Relaxed point defects in Se3La6Pd7 (P4/mmm)

Each is one defect in a periodic cell, named by the atoms that it adds and removes. Nearby atoms may have rearranged, and its site needn't be the most stable one. Unless it was free, the lattice is the bulk crystal's, which may come from another functional.

One Se vacancy (La30Pd35Se14), relaxed in r2SCAN:
79
Lattice="8.5407 -4.2704 0 12.8111 4.2704 0 17.0814 -8.5407 20.7054" pbc="T T T"
La 6.411 -2.131 0.007
La 14.941 -2.139 0.007
Se 4.271 -0.003 0.009
Se 8.54 0.003 0.009
Se 12.814 0 0.009
Se 17.081 0 0.003
Se 21.348 0 0.009
La 10.68 2.129 0.007
La 14.942 2.141 0.007
La 10.676 -2.135 0.087
Se 14.96 -2.169 3.032
Se 6.392 -2.101 3.032
Se 19.25 -2.122 3.032
Se 14.913 2.122 3.032
La 12.775 -4.262 3.203
La 8.549 -4.234 3.203
La 8.577 -0.009 3.203
La 12.802 -0.036 3.203
La 17.081 0 3.169
La 6.401 -2.13 6.16
La 10.676 -2.135 6.163
La 14.951 -2.14 6.16
La 19.222 -2.13 6.16
La 23.482 -2.14 6.16
Pd 8.548 -4.259 6.348
Pd 12.8 -4.263 6.348
Pd 17.093 -4.277 6.348
Pd 21.345 -4.282 6.348
Pd 17.081 0 6.371
Pd 12.808 -6.398 8.281
Pd 17.085 -6.404 8.277
Pd 10.674 -4.267 8.277
Pd 14.946 -4.27 8.278
Pd 19.219 -4.274 8.277
Pd 23.48 -4.273 8.281
Pd 12.807 -2.137 8.277
Pd 17.084 -2.143 8.281
Pd 21.352 -2.135 8.278
Pd 19.224 0.003 8.281
La 14.946 -6.406 10.347
La 19.217 -6.406 10.348
Pd 8.541 -4.271 10.347
Pd 12.811 -4.27 10.347
Pd 17.081 -4.271 10.347
Pd 21.351 -4.27 10.347
Pd 25.622 -4.27 10.341
La 14.946 -2.135 10.347
La 19.216 -2.135 10.347
La 23.487 -2.135 10.347
Pd 19.215 -8.538 12.414
Pd 12.81 -6.405 12.411
Pd 17.084 -6.404 12.414
Pd 21.349 -6.407 12.414
Pd 25.623 -6.406 12.411
Pd 14.946 -4.27 12.41
Pd 19.218 -4.273 12.414
Pd 23.486 -4.271 12.411
Pd 27.758 -4.269 12.411
Pd 21.352 -2.135 12.41
Pd 17.082 -8.539 14.334
Pd 21.35 -8.54 14.334
Pd 17.083 -4.271 14.334
Pd 21.351 -4.272 14.334
Pd 25.622 -4.27 14.33
La 14.946 -6.404 14.538
La 23.487 -6.407 14.538
La 27.759 -6.405 14.538
La 32.026 -6.406 14.538
La 19.217 -6.406 14.554
La 17.08 -8.54 17.547
La 21.351 -8.543 17.547
La 25.623 -8.539 17.547
La 29.894 -8.541 17.547
La 25.622 -4.27 17.539
Se 23.49 -10.676 17.669
Se 19.217 -6.406 17.725
Se 23.484 -6.405 17.669
Se 27.757 -6.408 17.669
Se 32.028 -6.403 17.669
